Relaxed surfaces of KNa3Al4Se6 (C2/m)

Miller indices refer to the conventional cell with roughly a = 7.0 Å, b = 12.2 Å, c = 8.9 Å, beta = 105.4°. A slab's termination, or an adsorbate's site, needn't be the most stable one. Unless it was free, the lattice is the bulk crystal's, which may come from another functional.

A (131) slab (16 Al, 4 K, 12 Na and 24 Se atoms), relaxed in r2SCAN+rVV10:
56
Lattice="10.4033 0 0 4.5436 11.0178 0 0 0 25.8648" pbc="T T F"
Se 3.536 2.848 8.019
Na 14.082 9.245 8.222
Al 4.08 0.545 8.29
Al 5.543 4.099 8.318
Se 4.92 6.387 8.328
Se 11.372 8.369 8.317
Se 6.582 10.34 8.329
Na 11.029 1.916 8.42
Se 9.746 4.422 8.382
Na 12.358 5.651 8.44
K 8.291 7.322 8.387
Se 8.219 0.916 8.62
Al 10.851 10.52 9.026
Al 7.849 3.262 9.085
Al 4.836 6.621 10.795
Al 6.327 10.255 10.802
Se 4.285 8.974 11.089
Na 11.756 8.008 11.25
Na 10.321 4.383 11.253
Se 1.157 1.525 11.377
Se 2.778 5.434 11.366
Na 8.727 0.644 11.51
Se 7.492 3.438 11.523
Se 10.436 10.635 11.468
K 4.303 2.522 11.634
Se 8.926 7.057 11.701
Al 6.906 5.743 12.057
Al 8.404 9.405 12.052
Al 1.027 1.748 13.813
Al 2.525 5.41 13.808
Se 10.908 4.096 14.164
K 5.128 8.631 14.23
Se 12.342 7.714 14.342
Se 9.398 0.518 14.397
Na 11.107 10.509 14.355
Se 6.653 5.719 14.499
Se 8.274 9.628 14.488
Na 8.078 3.145 14.615
Na 9.514 6.77 14.612
Se 5.146 2.179 14.776
Al 3.104 0.898 15.063
Al 4.595 4.532 15.07
Al 8.984 0.633 16.839
Al 11.986 7.891 16.78
Se 11.615 10.236 17.245
Na 7.476 5.502 17.425
Na 8.805 9.236 17.445
Se 2.849 0.813 17.536
Se 8.462 2.784 17.548
K 11.543 3.831 17.477
Se 4.511 4.766 17.537
Se 10.088 6.731 17.483
Al 3.888 7.054 17.547
Na 5.753 1.908 17.642
Al 5.351 10.608 17.575
Se 5.895 8.305 17.845

A (10-1) slab (16 Al, 4 K, 12 Na and 24 Se atoms), relaxed in r2SCAN+rVV10:
56
Lattice="9.6149 0 0 0 11.913 0 0 0 25.8682" pbc="T T F"
Se 2.527 5.957 7.978
Na 5.079 0 8.287
K 9.461 0 8.344
Se 2.57 2.128 8.324
Al 1.154 4.029 8.317
Al 1.154 7.884 8.317
Se 2.57 9.785 8.324
Se 7.019 2.139 8.36
Na 4.874 4.002 8.408
Na 4.874 7.911 8.408
Se 7.019 9.774 8.36
Se 7.09 5.957 8.617
Al 8.322 3.923 9.085
Al 8.322 7.99 9.085
Al 2.761 1.974 10.789
Al 2.761 9.939 10.789
Se 4.161 0 11.073
Na 6.494 1.907 11.275
Na 6.494 10.006 11.275
Se 4.21 3.852 11.371
Na 6.455 5.957 11.441
Se 4.21 8.061 11.371
Se 8.7 3.887 11.523
Se 8.7 8.026 11.523
Se 8.788 0 11.635
K 1.67 5.957 11.649
Al 0.522 1.992 12.057
Al 0.522 9.921 12.057
Al 4.399 3.964 13.811
Al 4.399 7.949 13.811
K 3.251 0 14.22
Se 5.747 5.957 14.233
Se 5.835 2.069 14.345
Se 5.835 9.844 14.345
Na 8.08 0 14.427
Se 0.71 2.104 14.497
Se 0.71 9.809 14.497
Na 8.041 4.049 14.594
Na 8.041 7.864 14.594
Se 0.76 5.957 14.796
Al 2.159 3.982 15.08
Al 2.159 7.931 15.08
Al 6.213 2.034 16.783
Al 6.213 9.879 16.783
Se 7.445 0 17.251
Na 0.046 1.954 17.46
Se 2.351 3.829 17.544
Se 7.517 3.818 17.508
K 5.074 5.957 17.525
Se 2.351 8.084 17.544
Se 7.517 8.095 17.508
Na 0.046 9.959 17.46
Al 3.766 1.927 17.551
Na 9.456 5.957 17.581
Al 3.766 9.986 17.551
Se 2.393 0 17.89

A (021) slab (24 Al, 6 K, 18 Na and 36 Se atoms), relaxed in r2SCAN+rVV10:
84
Lattice="10.4033 0 0 1.5108 13.6803 0 0 0 30.1669" pbc="T T F"
K 0.05 0.062 8.006
Se 4.075 7.744 8.12
Se 3.262 0.914 8.158
Na 6.784 8.69 8.717
Na 5.988 1.859 8.811
Se 8.736 2.602 9.028
Se 9.45 9.59 9.002
Al 2.572 2.984 9.112
Al 3.316 9.745 9.094
Se 4.527 4.219 9.532
Se 5.247 11.066 9.501
Al 10.66 3.401 10.144
Al 11.393 10.189 10.121
Al 4.01 6.512 10.211
Na 7.482 4.86 10.253
Na 8.163 11.67 10.341
Al 4.773 13.32 10.269
Se 10.309 5.693 10.803
Se 11.088 12.518 10.861
Se 5.351 0.392 11.306
Se 6.121 7.223 11.271
Na 8.95 8.267 11.601
Na 8.209 1.418 11.678
Al 1.933 6.701 11.704
Al 2.706 13.545 11.775
Se 0.624 2.181 12.267
Se 1.353 9.008 12.251
K 4.567 9.846 12.738
K 3.826 3.049 12.751
Se 6.992 3.922 13.058
Se 7.728 10.761 13.1
Na 9.808 4.698 13.522
Al 6.353 6.244 13.505
Al 7.103 13.075 13.546
Na 10.558 11.489 13.569
Se 2.207 5.675 13.931
Se 2.965 12.494 13.968
Se 7.64 0.397 14.408
Se 8.391 7.245 14.397
Al 4.265 6.481 14.985
Al 5.018 13.312 15.026
Na 10.506 1.145 15.083
Al 7.102 2.658 15.141
Na 11.262 7.985 15.083
Al 7.855 9.489 15.182
Se 2.969 1.894 15.759
Se 3.729 8.725 15.77
Se 9.155 3.476 16.199
Se 9.913 10.295 16.236
Al 5.017 2.895 16.621
Na 1.562 4.481 16.598
Na 2.312 11.272 16.645
Al 5.767 9.727 16.662
Se 4.392 5.209 17.067
Se 5.128 12.049 17.109
K 7.553 6.125 17.429
K 8.294 12.922 17.415
Se 9.985 0.109 17.9
Se 10.767 6.963 17.916
Al 9.414 2.426 18.392
Na 2.4 0.872 18.489
Al 10.187 9.27 18.463
Na 3.17 7.703 18.566
Se 5.258 1.898 18.861
Se 5.999 8.748 18.896
Se 1.032 3.452 19.306
Se 1.811 10.277 19.364
Na 3.957 4.3 19.826
Al 7.347 2.65 19.898
Na 4.638 11.111 19.914
Al 0.727 5.781 20.046
Al 8.11 9.458 19.956
Al 1.46 12.57 20.023
Se 7.593 11.751 20.635
Se 6.872 4.904 20.666
Al 8.804 6.225 21.073
Al 9.548 12.986 21.055
Se 3.384 13.368 21.138
Se 2.67 6.38 21.165
Na 4.621 0.431 21.356
Na 5.336 7.281 21.45
Se 7.347 1.376 22.009
Se 8.045 8.226 22.047
K 10.559 2.228 22.161

A (001) slab (16 Al, 4 K, 12 Na and 24 Se atoms), relaxed in r2SCAN+rVV10:
56
Lattice="6.8789 0 0 -0.0056 11.9179 0 0 0 32.4649" pbc="T T F"
Na 4.679 0.112 8.227
Na 4.679 3.866 8.225
Na 2.255 7.948 8.497
Se 6.612 7.951 9.585
Se 3.215 1.99 9.679
Se 0.091 4.153 9.654
Se 0.088 11.744 9.653
Se 3.516 5.823 9.769
Se 3.511 10.073 9.772
Al 2.235 0 10.719
Al 2.233 3.98 10.718
Al 5.789 5.992 10.706
Al 5.785 9.907 10.708
K 5.765 1.981 11.952
K 2.23 7.94 12.097
Al 2.278 0.028 13.292
Al 2.261 3.963 13.291
Al 5.748 5.98 13.275
Al 5.727 9.926 13.277
Se 4.515 4.093 14.248
Se 1.279 1.992 14.333
Se 1.065 5.82 14.339
Se 4.73 7.948 14.313
Se 1.064 10.075 14.319
Se 4.506 11.801 14.27
Na 6.852 0.017 16.245
Na 3.546 2.045 16.216
Na 6.762 3.927 16.249
Na 3.456 5.955 16.22
Na 0.069 7.999 16.248
Na 3.354 9.891 16.217
Se 2.364 0.152 18.126
Se 2.15 3.98 18.132
Se 2.359 7.815 18.145
Se 5.793 1.879 18.216
Se 5.796 6.088 18.195
Se 5.573 9.942 18.152
Al 1.168 2.008 19.173
Al 1.151 5.944 19.173
Al 4.576 7.964 19.188
Al 4.555 11.91 19.19
K 1.194 9.95 20.368
K 4.543 3.991 20.512
Al 1.196 1.991 21.747
Al 1.194 5.972 21.746
Al 4.517 7.983 21.757
Al 4.513 11.897 21.759
Se 6.792 0.149 22.696
Se 6.792 7.816 22.693
Se 3.338 1.819 22.811
Se 0.214 3.982 22.786
Se 3.335 6.146 22.812
Se 3.691 9.939 22.88
Na 1.169 9.942 23.968
Na 5.629 2.106 24.24
Na 5.629 5.86 24.238
